Relaxed surfaces of BiAlS3 (Pm)

Miller indices refer to the conventional cell with roughly a = 6.2 Å, b = 3.8 Å, c = 10.0 Å, beta = 93.2°. A slab's termination, or an adsorbate's site, needn't be the most stable one. Unless it was free, the lattice is the bulk crystal's, which may come from another functional.

A (001) slab (4 Al, 4 Bi and 12 S atoms), relaxed in r2SCAN+rVV10 with the first 8 atoms held:
20
Lattice="3.8105 0 0 0 6.2034 0 0 0 31.8025" pbc="T T F"
Bi 0 3.136 12.513
Al 1.905 5.929 13.679
S 1.905 1.914 14.082
S 0 4.931 14.549
S 0 1.315 17.253
S 1.905 4.495 17.733
Al 1.905 2.309 18.126
Bi 0 5.715 19.297
S 0 1.849 7.234
S 1.905 5.016 7.7
Al 1.905 2.834 8.119
Bi 0 0.033 9.264
S 1.905 1.968 10.187
S 1.905 5.073 11.602
S 1.905 1.455 20.204
S 1.905 4.551 21.616
Bi 0 2.614 22.538
Al 1.905 5.414 23.685
S 1.905 1.394 24.101
S 0 4.43 24.57
